Relaxed structures: P21/m NbSe3(001) on Fd-3m Gd2Ti2O7(110)

2 cells of NbSe3(001) on 1 of Gd2Ti2O7(110), with [010] along [1-10]; the film is strained by +2.5% and +0.5% in the plane and −0.3% along its normal. The learned potential PET-MAD placed the film on the substrate, for up to three pairs of terminations. DFT then relaxed up to 6 Å on each side of the interface, with the rest of the substrate held and the rest of the film rigid, and the same atoms of each slab alone.

The interface (24 Gd, 12 Nb, 84 O, 36 Se and 24 Ti atoms), relaxed in r2SCAN+rVV10:
180
Lattice="7.1646 0 0 0 10.1322 0 0 0 50.4" pbc="T T F"
O 2.019 7.668 6.71
O 5.14 7.67 6.708
Gd 7.162 9.117 7.034
Ti 3.579 8.652 7.059
O 2.165 0.037 7.241
O 5.001 0.038 7.241
O 0.003 0.844 8.373
O 3.583 1.971 8.648
O -0.001 4.925 8.587
Ti 1.88 1.105 8.74
Ti 5.284 1.106 8.738
O 3.581 5.237 8.655
Gd 1.806 6.44 8.683
Gd 5.359 6.439 8.683
O 7.163 7.857 8.716
O 3.582 8.11 8.773
O 1.452 2.629 9.963
O 5.713 2.629 9.96
Ti 0 3.934 10.139
Gd 3.585 3.728 10.158
O 2.018 10.125 10.173
O 5.145 10.126 10.172
Ti 3.584 8.808 10.63
Gd 0.002 8.747 10.661
O 1.447 5.11 10.777
O 5.716 5.109 10.774
O 2.129 7.631 10.818
O 5.037 7.632 10.82
Gd 1.729 1.419 12.232
Gd 5.431 1.415 12.236
O 3.581 2.607 12.16
O 7.163 3.006 12.223
Ti 1.809 6.254 12.249
Ti 5.376 6.258 12.249
O 3.583 9.737 12.224
O 7.163 0.065 12.281
O 3.585 5.589 12.286
O 0 7.163 12.262
O 1.461 5.066 13.682
O 5.704 5.066 13.682
O 2.122 7.599 13.682
O 5.043 7.599 13.682
Ti 0 3.8 14.013
Gd 3.582 3.8 14.013
Gd 0 8.866 14.013
Ti 3.582 8.866 14.013
O 2.122 0 14.343
O 5.043 0 14.343
O 1.461 2.533 14.343
O 5.704 2.533 14.343
O 0 0.468 15.804
Ti 1.791 1.266 15.804
Ti 5.373 1.266 15.804
O 3.582 2.066 15.804
O 0 4.598 15.804
O 3.582 5.066 15.804
Gd 1.791 6.333 15.804
Gd 5.373 6.333 15.804
O 0 7.599 15.804
O 3.582 8.067 15.804
O 2.122 0 17.264
O 5.043 0 17.264
O 1.461 2.533 17.264
O 5.704 2.533 17.264
Ti 0 3.8 17.595
Gd 3.582 3.8 17.595
Gd 0 8.866 17.595
Ti 3.582 8.866 17.595
O 1.461 5.066 17.926
O 5.704 5.066 17.926
O 2.122 7.599 17.926
O 5.043 7.599 17.926
O 0 0 19.386
Gd 1.791 1.266 19.386
Gd 5.373 1.266 19.386
O 3.582 2.533 19.386
O 0 3.001 19.386
O 3.582 5.534 19.386
Ti 1.791 6.333 19.386
Ti 5.373 6.333 19.386
O 0 7.132 19.386
O 3.582 9.665 19.386
O 1.461 5.066 20.847
O 5.704 5.066 20.847
O 2.122 7.599 20.847
O 5.043 7.599 20.847
Ti 0 3.8 21.177
Gd 3.582 3.8 21.177
Gd 0 8.866 21.177
Ti 3.582 8.866 21.177
O 2.122 0 21.508
O 5.043 0 21.508
O 1.461 2.533 21.508
O 5.704 2.533 21.508
O 0 0.518 22.931
Ti 1.776 1.21 22.928
Ti 5.39 1.209 22.928
O 3.582 2.057 22.946
Gd 1.835 6.441 22.94
Gd 5.327 6.444 22.942
O 0.001 4.639 23.001
O 3.582 5.095 22.951
O 0 7.665 23.033
O 3.582 8.085 22.972
O 2.111 0.008 24.413
O 5.054 0.008 24.412
O 1.464 2.523 24.435
O 5.701 2.523 24.435
Gd 3.583 3.632 24.589
Ti 0 3.712 24.644
Gd 0.001 8.831 24.989
Ti 3.582 9.024 24.958
O 1.597 5.052 25.06
O 5.568 5.052 25.06
O 2.118 7.664 25.177
O 5.047 7.664 25.176
Ti 1.732 6.251 26.4
Ti 5.433 6.25 26.4
O 0 3.072 26.509
O 0 7.028 26.549
O 0 0.119 26.622
Gd 1.788 1.334 26.557
Gd 5.377 1.334 26.557
O 3.583 2.796 26.613
O 3.583 9.956 26.554
O 3.583 6.086 26.915
O 1.43 5.048 27.922
O 5.735 5.048 27.921
Ti 0 3.849 28.201
Gd 3.582 4.21 28.274
O 1.477 2.447 28.608
O 5.69 2.447 28.608
Se 3.583 0.138 29.439
Se 0.001 9.899 30.275
Nb 1.585 1.874 30.486
Nb 5.581 1.874 30.486
Se 0.001 3.888 30.833
Se 3.583 3.606 31
Se 1.804 6.683 31.068
Se 5.362 6.683 31.069
Se 3.583 0.41 31.75
Se 0.001 0.848 32.392
Nb 0.001 5.732 32.824
Nb 3.583 5.677 32.824
Se 1.809 7.671 33.184
Se 5.357 7.671 33.185
Se 1.773 3.985 33.728
Se 5.393 3.985 33.728
Se 0 5.984 35.472
Se 3.582 5.984 35.472
Se 0.003 2.432 35.883
Se 3.585 2.432 35.883
Se 1.794 9.748 36.018
Se 5.376 9.748 36.018
Nb 1.791 4.306 36.51
Nb 5.374 4.306 36.51
Nb 0.003 0.464 37.785
Nb 3.585 0.464 37.785
Se 1.794 8.664 38.236
Se 5.376 8.664 38.236
Se 0.002 5.136 38.27
Se 3.584 5.136 38.27
Se 1.793 2.27 38.545
Se 5.375 2.27 38.545
Se 0.007 0.426 40.5
Se 3.59 0.426 40.5
Se 1.795 7.604 40.677
Se 5.377 7.604 40.677
Se 0.004 4.159 40.912
Se 3.587 4.159 40.912
Nb 1.794 2.214 41.301
Nb 5.377 2.214 41.301
Nb 0.008 8.512 42.391
Nb 3.59 8.512 42.391
Se 0.005 3.045 43.067
Se 3.587 3.045 43.067
Se 1.796 0.22 43.175
Se 5.378 0.22 43.175
Se 1.792 7.274 43.768
Se 5.374 7.274 43.768

The slab of Fd-3m Gd2Ti2O7(110) alone (24 Gd, 84 O and 24 Ti atoms), relaxed in r2SCAN+rVV10:
132
Lattice="7.1646 0 0 0 10.1322 0 0 0 35.84" pbc="T T F"
O 2.019 7.668 7.037
O 5.14 7.67 7.035
Ti 3.579 8.652 7.386
Gd 7.162 9.117 7.361
O 2.165 0.037 7.567
O 5.001 0.038 7.567
O 0.003 0.844 8.7
O -0.001 4.925 8.913
O 3.583 1.971 8.975
O 3.581 5.237 8.982
Gd 1.806 6.44 9.009
Gd 5.359 6.439 9.009
O 7.163 7.857 9.043
Ti 1.88 1.105 9.066
Ti 5.284 1.106 9.065
O 3.582 8.11 9.099
O 1.452 2.629 10.29
O 5.713 2.629 10.287
Gd 3.585 3.728 10.484
Ti 0 3.934 10.466
O 2.018 10.125 10.499
O 5.145 10.126 10.498
Gd 0.002 8.747 10.988
Ti 3.584 8.808 10.956
O 1.447 5.11 11.103
O 5.716 5.109 11.1
O 2.129 7.631 11.145
O 5.037 7.632 11.146
O 3.581 2.607 12.487
O 7.163 3.006 12.549
O 7.163 0.065 12.607
Gd 1.729 1.419 12.559
Gd 5.431 1.415 12.563
O 3.585 5.589 12.612
Ti 1.809 6.254 12.575
Ti 5.376 6.258 12.576
O 0 7.163 12.589
O 3.583 9.737 12.55
O 1.461 5.066 14.009
O 5.704 5.066 14.009
O 2.122 7.599 14.009
O 5.043 7.599 14.009
Ti 0 3.8 14.339
Gd 3.582 3.8 14.339
Gd 0 8.866 14.339
Ti 3.582 8.866 14.339
O 2.122 0 14.67
O 5.043 0 14.67
O 1.461 2.533 14.67
O 5.704 2.533 14.67
O 0 0.468 16.13
Ti 1.791 1.266 16.13
Ti 5.373 1.266 16.13
O 3.582 2.066 16.13
O 0 4.598 16.13
O 3.582 5.066 16.13
Gd 1.791 6.333 16.13
Gd 5.373 6.333 16.13
O 0 7.599 16.13
O 3.582 8.067 16.13
O 2.122 0 17.591
O 5.043 0 17.591
O 1.461 2.533 17.591
O 5.704 2.533 17.591
Ti 0 3.8 17.921
Gd 3.582 3.8 17.921
Gd 0 8.866 17.921
Ti 3.582 8.866 17.921
O 1.461 5.066 18.252
O 5.704 5.066 18.252
O 2.122 7.599 18.252
O 5.043 7.599 18.252
O 0 0 19.712
Gd 1.791 1.266 19.712
Gd 5.373 1.266 19.712
O 3.582 2.533 19.712
O 0 3.001 19.712
O 3.582 5.534 19.712
Ti 1.791 6.333 19.712
Ti 5.373 6.333 19.712
O 0 7.132 19.712
O 3.582 9.665 19.712
O 1.461 5.066 21.173
O 5.704 5.066 21.173
O 2.122 7.599 21.173
O 5.043 7.599 21.173
Ti 0 3.8 21.504
Gd 3.582 3.8 21.504
Gd 0 8.866 21.504
Ti 3.582 8.866 21.504
O 2.122 0 21.834
O 5.043 0 21.834
O 1.461 2.533 21.834
O 5.704 2.533 21.834
O 0 0.529 23.249
Ti 1.788 1.192 23.275
Ti 5.382 1.191 23.275
O 3.582 2.067 23.274
O 0 4.634 23.305
O 3.582 5.12 23.267
Gd 1.849 6.483 23.312
Gd 5.316 6.482 23.311
O 3.583 8.093 23.298
O 0 7.683 23.372
O 2.124 0.027 24.75
O 1.455 2.544 24.731
O 5.71 2.544 24.731
O 5.042 0.026 24.75
Ti 0 3.73 24.921
Gd 3.583 3.672 24.904
O 1.542 5.047 25.371
O 5.622 5.047 25.371
Gd -0.001 8.822 25.359
Ti 3.583 9.001 25.369
O 2.137 7.675 25.545
O 5.027 7.675 25.545
O 0 3.053 26.782
Ti 1.698 6.179 26.788
Ti 5.466 6.178 26.788
Gd 1.778 1.375 26.895
Gd 5.388 1.375 26.896
O 3.583 2.811 26.895
O 0 7.045 26.859
O 3.582 9.977 26.939
O 0 0.145 26.956
O 3.582 5.897 27.135
O 1.421 5.129 28.295
O 5.744 5.128 28.294
Ti 0 3.613 28.503
Gd 3.58 4.107 28.577
O 1.536 2.627 28.872
O 5.631 2.626 28.872

The strained slab of P21/m NbSe3(001) alone (12 Nb and 36 Se atoms), relaxed in r2SCAN+rVV10:
48
Lattice="7.1646 0 0 0 10.1322 0 0 0 26.88" pbc="T T F"
Se 0.004 3.872 6.957
Se 3.587 3.873 6.955
Se 0.004 0.433 7.173
Se 3.586 0.432 7.173
Se 1.795 6.782 7.207
Se 5.378 6.783 7.206
Nb 1.797 2.2 7.975
Nb 5.376 2.2 7.975
Nb 0.003 5.783 8.915
Nb 3.587 5.783 8.915
Se 1.795 7.765 9.313
Se 5.377 7.766 9.313
Se 0.004 1.12 9.599
Se 3.586 1.121 9.602
Se 1.795 4.082 9.827
Se 5.378 4.081 9.827
Se 0.003 5.95 11.638
Se 3.585 5.95 11.638
Se 0.005 2.399 12.05
Se 3.587 2.399 12.05
Se 1.797 9.715 12.184
Se 5.379 9.715 12.184
Nb 1.794 4.273 12.676
Nb 5.376 4.273 12.676
Nb 0.005 0.431 13.952
Nb 3.588 0.431 13.952
Se 0.004 5.103 14.436
Se 3.587 5.103 14.436
Se 1.797 8.631 14.403
Se 5.379 8.631 14.403
Se 1.796 2.237 14.712
Se 5.378 2.237 14.712
Se 0.01 0.393 16.667
Se 3.592 0.393 16.667
Se 1.798 7.571 16.844
Se 5.38 7.571 16.844
Se 0.007 4.126 17.079
Se 3.589 4.126 17.079
Nb 1.797 2.181 17.468
Nb 5.379 2.181 17.468
Nb 0.01 8.479 18.558
Nb 3.593 8.479 18.558
Se 0.008 3.012 19.234
Se 3.59 3.012 19.234
Se 1.799 0.187 19.342
Se 5.381 0.187 19.342
Se 1.795 7.241 19.934
Se 5.377 7.241 19.934

The interface (24 Gd, 12 Nb, 84 O, 36 Se and 24 Ti atoms), relaxed in r2SCAN+rVV10:
180
Lattice="7.1646 0 0 0 10.1322 0 0 0 50.4" pbc="T T F"
O 2.019 7.668 6.993
O 5.14 7.67 6.991
Ti 3.579 8.652 7.342
Gd 7.162 9.117 7.317
O 2.165 0.037 7.524
O 5.001 0.038 7.524
O 0.003 0.844 8.656
O 3.583 1.971 8.931
O -0.001 4.925 8.869
O 3.581 5.237 8.938
Ti 1.88 1.105 9.023
Ti 5.284 1.106 9.021
Gd 1.806 6.44 8.966
Gd 5.359 6.439 8.966
O 7.163 7.857 8.999
O 3.582 8.11 9.056
O 1.452 2.629 10.246
O 5.713 2.629 10.243
Gd 3.585 3.728 10.441
Ti 0 3.934 10.422
O 2.018 10.125 10.455
O 5.145 10.126 10.454
Gd 0.002 8.747 10.944
Ti 3.584 8.808 10.912
O 1.447 5.11 11.059
O 5.716 5.109 11.056
O 2.129 7.631 11.101
O 5.037 7.632 11.102
O 3.581 2.607 12.443
Gd 1.729 1.419 12.515
Gd 5.431 1.415 12.519
O 7.163 3.006 12.505
Ti 1.809 6.254 12.531
Ti 5.376 6.258 12.532
O 0 7.163 12.545
O 3.583 9.737 12.506
O 7.163 0.065 12.563
O 3.585 5.589 12.568
O 1.461 5.066 13.965
O 5.704 5.066 13.965
O 2.122 7.599 13.965
O 5.043 7.599 13.965
Ti 0 3.8 14.295
Gd 3.582 3.8 14.295
Gd 0 8.866 14.295
Ti 3.582 8.866 14.295
O 2.122 0 14.626
O 5.043 0 14.626
O 1.461 2.533 14.626
O 5.704 2.533 14.626
O 0 0.468 16.087
Ti 1.791 1.266 16.087
Ti 5.373 1.266 16.087
O 3.582 2.066 16.087
O 0 4.598 16.087
O 3.582 5.066 16.087
Gd 1.791 6.333 16.087
Gd 5.373 6.333 16.087
O 0 7.599 16.087
O 3.582 8.067 16.087
O 2.122 0 17.547
O 5.043 0 17.547
O 1.461 2.533 17.547
O 5.704 2.533 17.547
Ti 0 3.8 17.878
Gd 3.582 3.8 17.878
Gd 0 8.866 17.878
Ti 3.582 8.866 17.878
O 1.461 5.066 18.208
O 5.704 5.066 18.208
O 2.122 7.599 18.208
O 5.043 7.599 18.208
O 0 0 19.669
Gd 1.791 1.266 19.669
Gd 5.373 1.266 19.669
O 3.582 2.533 19.669
O 0 3.001 19.669
O 3.582 5.534 19.669
Ti 1.791 6.333 19.669
Ti 5.373 6.333 19.669
O 0 7.132 19.669
O 3.582 9.665 19.669
O 1.461 5.066 21.129
O 5.704 5.066 21.129
O 2.122 7.599 21.129
O 5.043 7.599 21.129
Ti 0 3.8 21.46
Gd 3.582 3.8 21.46
Gd 0 8.866 21.46
Ti 3.582 8.866 21.46
O 2.122 0 21.791
O 5.043 0 21.791
O 1.461 2.533 21.791
O 5.704 2.533 21.791
O 0.007 0.489 23.22
Ti 1.784 1.21 23.213
Ti 5.395 1.195 23.233
O 3.581 2.039 23.221
O 3.587 5.077 23.249
Gd 5.321 6.45 23.222
O 3.577 8.083 23.229
O 0.031 4.605 23.292
Gd 1.831 6.433 23.26
O 7.159 7.663 23.313
O 5.782 2.577 24.591
O 2.096 0.041 24.701
O 5.02 0.024 24.672
O 1.478 2.533 24.746
Gd 3.665 3.578 24.875
Ti 0.018 3.692 24.958
Gd 7.136 8.93 25.229
Ti 3.557 9.035 25.235
O 5.598 5.057 25.349
O 1.595 5.057 25.354
O 2.089 7.681 25.398
O 5.039 7.682 25.4
Ti 5.43 6.309 26.634
Ti 1.708 6.287 26.661
O 7.144 7.092 26.798
O 3.526 9.87 26.846
Gd 1.789 1.353 26.921
O 3.7 2.707 26.87
O 0.004 3.023 26.888
O 7.156 0.126 26.965
O 3.573 6.121 27.134
Gd 5.288 1.159 27.411
O 1.389 5.098 28.155
O 5.729 5.13 28.179
Ti 7.062 3.945 28.502
Gd 3.514 4.235 28.459
O 1.91 2.523 29.025
O 5.686 2.624 29.11
Se 3.942 0.264 29.945
Se 0.266 0.144 30.543
Nb 2.188 2.017 30.94
Nb 5.48 2.019 31.128
Se 0.257 3.965 31.06
Se 3.858 4.059 31.146
Se 2.059 6.829 31.16
Se 5.627 6.844 31.169
Se 0.295 1.028 32.717
Nb 0.262 6.024 32.938
Se 3.839 1.261 33.002
Nb 3.838 6.03 32.973
Se 5.634 7.983 33.339
Se 2.053 7.984 33.36
Se 2.033 4.204 33.744
Se 5.651 4.206 33.738
Se 0.263 6.09 35.654
Se 3.846 6.09 35.654
Se 2.054 8.96 35.934
Se 5.636 8.96 35.934
Se 0.259 2.347 35.955
Se 3.841 2.347 35.955
Nb 2.052 4.281 36.411
Nb 5.634 4.281 36.411
Nb 0.263 8.124 37.69
Nb 3.846 8.124 37.69
Se 0.264 3.437 38.178
Se 3.846 3.437 38.178
Se 2.054 6.253 38.316
Se 5.636 6.253 38.316
Se 2.055 9.81 38.723
Se 5.637 9.81 38.723
Se 0.266 7.935 40.549
Se 3.848 7.935 40.549
Se 2.054 4.971 40.778
Se 5.636 4.971 40.778
Se 0.263 1.46 41.023
Se 3.846 1.46 41.023
Nb 2.055 9.644 41.44
Nb 5.637 9.644 41.44
Nb 0.259 6.061 42.402
Nb 3.841 6.061 42.402
Se 0.264 0.511 43.151
Se 3.847 0.511 43.151
Se 2.047 4.303 43.205
Se 5.63 4.303 43.205
Se 2.054 7.714 43.407
Se 5.636 7.714 43.407

The strained slab of P21/m NbSe3(001) alone (12 Nb and 36 Se atoms), relaxed in r2SCAN+rVV10:
48
Lattice="7.1646 0 0 0 10.1322 0 0 0 26.88" pbc="T T F"
Se 0.28 0.942 6.933
Se 3.862 0.942 6.937
Se 0.282 4.069 7.518
Se 3.864 4.067 7.519
Se 2.075 6.874 7.64
Se 5.657 6.873 7.641
Nb 2.071 2.223 8.287
Nb 5.657 2.223 8.287
Nb 0.285 6.062 9.405
Nb 3.866 6.062 9.405
Se 2.076 7.999 9.827
Se 5.658 7.998 9.828
Se 0.28 1.325 10.017
Se 3.863 1.326 10.016
Se 2.074 4.255 10.219
Se 5.656 4.256 10.218
Se 0.288 6.093 12.172
Se 3.87 6.093 12.172
Se 0.284 2.35 12.473
Se 3.866 2.35 12.473
Se 2.079 8.963 12.452
Se 5.661 8.963 12.452
Nb 2.076 4.284 12.929
Nb 5.659 4.284 12.929
Nb 0.288 8.127 14.208
Nb 3.87 8.127 14.208
Se 0.289 3.44 14.696
Se 3.871 3.44 14.696
Se 2.079 6.256 14.834
Se 5.661 6.256 14.834
Se 2.079 9.812 15.241
Se 5.662 9.812 15.241
Se 0.29 7.938 17.067
Se 3.873 7.938 17.067
Se 2.078 4.974 17.296
Se 5.661 4.974 17.296
Se 0.288 1.462 17.541
Se 3.87 1.462 17.541
Nb 2.08 9.647 17.957
Nb 5.662 9.647 17.957
Nb 0.284 6.064 18.92
Nb 3.866 6.064 18.92
Se 0.289 0.514 19.669
Se 3.871 0.514 19.669
Se 2.072 4.306 19.723
Se 5.654 4.306 19.723
Se 2.078 7.717 19.925
Se 5.661 7.717 19.925
